Relaxed structures from a DFT study of interstitial O in SiO2 (P3221)

They can include metastable forms, forms that only their symmetry keeps from distorting, and reference structures, such as a clean host or a free molecule. Many lattices were held, and may come from another functional. Learned potentials proposed many of the starting structures, and made any amorphous part.

A supercell with the defect (49 O and 24 Si atoms, charge -1, net moment 1 μB), relaxed in r2SCAN:
73
Lattice="0 -8.5203 -5.416 0 8.5203 -5.416 9.8384 0 -5.416" pbc="T T T"
O 8.195 0.573 -13.717
O 8.743 3.116 -13.324
O 6.295 -1.159 -13.241
Si 9.67 4.254 -12.664
Si 9.832 -4.294 -12.602
Si 7.222 -0.01 -12.584
O 8.929 -2.975 -12.133
O 6.272 1.15 -11.984
O 8.738 5.401 -12.007
O 3.261 -0.59 -11.485
O 5.737 3.674 -11.485
O 8.114 -0.603 -11.379
O 9.796 -4.957 -10.925
Si 8.73 -2.011 -10.872
Si 8.684 6.537 -10.852
Si 3.763 -1.981 -10.849
Si 6.202 2.277 -10.826
O 5.236 -1.769 -10.223
O 7.647 2.51 -10.155
O 7.631 -6.195 -10.144
O 2.647 2.582 -10.127
O 7.701 -2.593 -9.754
O 2.749 -2.475 -9.698
O 5.141 1.805 -9.708
O 7.686 6.042 -9.679
O 0.353 1.602 -9.59
Si 6.265 -2.289 -9.091
Si 1.262 -2.246 -9.085
Si 8.729 -6.598 -9.019
Si 3.686 2.037 -9.039
Si 8.688 2.033 -9.007
Si 6.24 6.258 -9.006
O 0.63 -3.614 -8.584
O 5.739 -3.654 -8.421
O 3.235 0.625 -8.396
O 8.171 0.632 -8.39
O 5.729 4.863 -8.368
O 3.905 -5.396 -7.894
O 1.379 -1.168 -7.876
O 6.335 -1.162 -7.936
O 8.799 3.129 -7.851
O 3.83 3.117 -7.838
Si 7.22 0 -7.258
Si 4.807 -4.242 -7.242
Si 2.3 -0.009 -7.244
Si 4.786 4.246 -7.204
O 1.525 -4.897 -6.731
O 3.897 -3.078 -6.603
O 1.372 1.129 -6.578
O 6.241 1.12 -6.635
O 3.85 5.407 -6.587
O 1.266 -7.417 -6.486
O 3.247 -0.611 -6.071
O 8.116 -0.616 -6.071
O 0.76 3.63 -6.084
O 5.708 3.61 -6.032
Si 1.178 -6.139 -5.436
Si 3.774 -1.988 -5.419
Si 6.195 2.19 -5.419
Si 1.285 2.26 -5.427
O 0.313 6.853 -4.853
O 2.733 2.534 -4.774
O 5.217 -1.75 -4.736
O 0.305 -1.715 -4.733
O 2.758 -2.493 -4.267
O 0.28 1.746 -4.28
O 5.147 1.671 -4.303
Si 1.311 -2.246 -3.592
Si 3.727 2.002 -3.617
O 0.803 -3.63 -2.951
O 3.147 0.667 -2.938
O 1.374 -1.151 -2.411
Si 2.241 0.039 -1.748

A supercell with the defect (49 O and 24 Si atoms, charge -1, net moment 1 μB), relaxed in HSE06:
73
Lattice="0 -8.5203 -5.416 0 8.5203 -5.416 9.8384 0 -5.416" pbc="T T T"
O 8.194 0.589 -13.71
O 8.749 3.125 -13.333
O 6.304 -1.152 -13.248
Si 9.675 4.253 -12.665
Si 7.228 -0.009 -12.584
O 8.941 -2.982 -12.124
O 6.278 1.139 -11.971
O 8.745 5.388 -11.994
O 3.269 -0.599 -11.498
O 5.748 3.662 -11.497
O 8.122 -0.611 -11.392
O 9.803 -4.966 -10.939
Si 3.759 -1.985 -10.851
Si 8.728 -2.015 -10.873
Si 6.199 2.271 -10.825
Si 8.678 6.528 -10.849
O 5.223 -1.77 -10.214
O 7.615 -6.189 -10.132
O 7.632 2.507 -10.141
O 2.629 2.577 -10.115
O 7.688 -2.59 -9.768
O 2.736 -2.468 -9.709
O 5.125 1.811 -9.721
O 7.67 6.04 -9.688
O 0.336 1.598 -9.599
Si 6.262 -2.28 -9.094
Si 1.26 -2.24 -9.082
Si 8.722 -6.59 -9.02
Si 3.68 2.043 -9.04
Si 8.687 2.038 -9.008
Si 6.235 6.262 -9.003
O 0.647 -3.604 -8.564
O 5.748 -3.636 -8.409
O 3.245 0.636 -8.386
O 8.183 0.643 -8.377
O 5.731 4.874 -8.356
O 6.343 -1.146 -7.953
O 3.922 -5.385 -7.908
O 1.389 -1.155 -7.885
O 3.834 3.129 -7.85
O 8.809 3.14 -7.863
Si 7.229 0 -7.259
Si 0.002 -4.296 -7.184
Si 4.819 -4.241 -7.242
Si 2.312 -0.009 -7.244
Si 4.788 4.246 -7.204
O 1.522 -4.923 -6.734
O 3.908 -3.091 -6.589
O 1.389 1.12 -6.567
O 6.254 1.112 -6.626
O 3.855 5.398 -6.577
O 1.272 -7.433 -6.473
O 3.257 -0.625 -6.083
O 8.118 -0.634 -6.083
O 0.765 3.618 -6.097
O 5.706 3.598 -6.042
Si 1.171 -6.152 -5.435
Si 3.771 -1.996 -5.418
Si 6.191 2.185 -5.42
Si 1.283 2.255 -5.428
O 2.72 2.538 -4.761
O 0.296 6.849 -4.838
O 5.201 -1.752 -4.721
O 0.29 -1.713 -4.72
O 2.743 -2.492 -4.279
O 0.266 1.746 -4.296
O 5.132 1.668 -4.318
Si 1.306 -2.24 -3.593
Si 3.725 2.009 -3.618
O 0.802 -3.617 -2.943
O 3.148 0.684 -2.928
O 1.386 -1.144 -2.42
Si 2.249 0.039 -1.748

A supercell with the defect (49 O and 24 Si atoms, charge -1, net moment 1 μB), relaxed in PBEsol:
73
Lattice="0 -8.5203 -5.416 0 8.5203 -5.416 9.8384 0 -5.416" pbc="T T T"
O 8.202 0.554 -13.74
O 8.726 3.106 -13.308
O 6.286 -1.171 -13.225
Si 9.664 4.255 -12.664
Si 9.821 -4.296 -12.595
Si 7.224 -0.008 -12.588
O 8.91 -2.966 -12.149
O 6.264 1.164 -12.006
O 8.725 5.42 -12.03
O 3.255 -0.569 -11.467
O 5.733 3.694 -11.47
O 8.117 -0.583 -11.365
O 9.773 -4.949 -10.908
Si 8.732 -2.006 -10.87
Si 8.689 6.546 -10.854
Si 3.762 -1.975 -10.848
Si 6.21 2.284 -10.828
O 7.651 -6.185 -10.164
O 5.248 -1.757 -10.235
O 7.67 2.523 -10.175
O 2.672 2.589 -10.145
O 7.716 -2.6 -9.736
O 2.762 -2.49 -9.682
O 5.166 1.791 -9.692
O 7.705 6.03 -9.668
O 0.382 1.601 -9.581
Si 1.262 -2.259 -9.082
Si 6.263 -2.297 -9.088
Si 8.742 -6.6 -9.024
Si 3.694 2.026 -9.04
Si 8.692 2.023 -9.008
Si 6.246 6.253 -9.008
O 0.616 -3.637 -8.6
O 5.728 -3.681 -8.443
O 3.238 0.599 -8.413
O 8.157 0.609 -8.414
O 5.726 4.844 -8.388
O 3.878 -5.413 -7.869
O 1.364 -1.185 -7.856
O 6.314 -1.183 -7.908
O 3.818 3.101 -7.82
O 8.783 3.112 -7.832
Si 7.208 -0.001 -7.257
Si 4.794 -4.244 -7.242
Si 2.292 -0.01 -7.245
Si 4.778 4.247 -7.206
O 1.528 -4.859 -6.705
O 3.882 -3.061 -6.62
O 1.356 1.145 -6.6
O 6.219 1.132 -6.65
O 3.834 5.42 -6.605
O 1.25 -7.395 -6.509
O 3.242 -0.587 -6.051
O 8.115 -0.591 -6.053
O 0.751 3.651 -6.06
O 5.708 3.633 -6.018
Si 1.185 -6.119 -5.44
Si 3.779 -1.977 -5.417
Si 6.198 2.199 -5.42
Si 1.287 2.265 -5.427
O 0.331 6.865 -4.865
O 5.238 -1.734 -4.753
O 2.751 2.544 -4.791
O 0.324 -1.709 -4.747
O 0.3 1.727 -4.263
O 5.167 1.667 -4.283
O 2.782 -2.498 -4.245
Si 1.317 -2.252 -3.589
Si 3.728 1.993 -3.616
O 0.81 -3.654 -2.965
O 3.143 0.639 -2.96
O 1.353 -1.165 -2.389
Si 2.23 0.041 -1.748

A supercell with the defect (49 O and 24 Si atoms, charge -1, net moment 1 μB), relaxed in RPBE:
73
Lattice="0 -8.5203 -5.416 0 8.5203 -5.416 9.8384 0 -5.416" pbc="T T T"
O 8.205 0.53 -13.749
O 8.714 3.093 -13.29
O 6.267 -1.179 -13.211
Si 9.658 4.254 -12.66
Si 9.806 -4.29 -12.601
Si 7.215 -0.008 -12.587
O 8.881 -2.957 -12.158
O 6.25 1.179 -12.024
O 8.71 5.429 -12.04
O 3.252 -0.553 -11.451
O 5.736 3.717 -11.45
O 8.113 -0.565 -11.35
O 9.779 -4.93 -10.898
Si 8.734 -1.997 -10.869
Si 8.69 6.555 -10.854
Si 3.763 -1.971 -10.845
Si 6.216 2.291 -10.829
O 7.655 -6.184 -10.166
O 5.26 -1.752 -10.243
O 7.69 2.527 -10.193
O 2.689 2.596 -10.157
O 7.732 -2.6 -9.718
O 2.772 -2.503 -9.67
O 5.184 1.781 -9.681
O 7.718 6.026 -9.656
O 0.391 1.6 -9.573
Si 1.26 -2.26 -9.086
Si 6.266 -2.302 -9.085
Si 8.743 -6.609 -9.019
Si 3.701 2.02 -9.04
Si 8.695 2.015 -9.008
Si 6.248 6.248 -9.006
O 0.593 -3.64 -8.623
O 5.736 -3.702 -8.455
O 3.24 0.582 -8.425
O 8.157 0.588 -8.429
O 5.726 4.828 -8.397
O 3.886 -5.433 -7.852
O 6.292 -1.191 -7.894
O 1.352 -1.191 -7.845
O 3.806 3.091 -7.807
O 8.761 3.103 -7.821
Si 7.198 -0.001 -7.26
Si 4.797 -4.244 -7.241
Si 2.288 -0.009 -7.244
Si 4.772 4.248 -7.204
O 1.528 -4.837 -6.717
O 6.208 1.148 -6.67
O 3.878 -3.048 -6.64
O 1.346 1.155 -6.608
O 3.819 5.429 -6.617
O 1.236 -7.386 -6.523
O 3.241 -0.571 -6.037
O 8.108 -0.574 -6.043
O 0.753 3.668 -6.046
O 5.707 3.651 -6.002
Si 1.188 -6.111 -5.441
Si 3.784 -1.973 -5.42
Si 6.198 2.203 -5.422
Si 1.293 2.272 -5.422
O 0.343 6.881 -4.879
O 0.342 -1.703 -4.764
O 5.252 -1.726 -4.764
O 2.766 2.556 -4.793
O 5.178 1.643 -4.28
O 2.797 -2.513 -4.239
O 0.317 1.719 -4.247
Si 1.322 -2.26 -3.591
Si 3.736 1.982 -3.615
O 0.811 -3.669 -2.971
O 3.144 0.619 -2.972
O 1.341 -1.174 -2.381
Si 2.224 0.04 -1.748
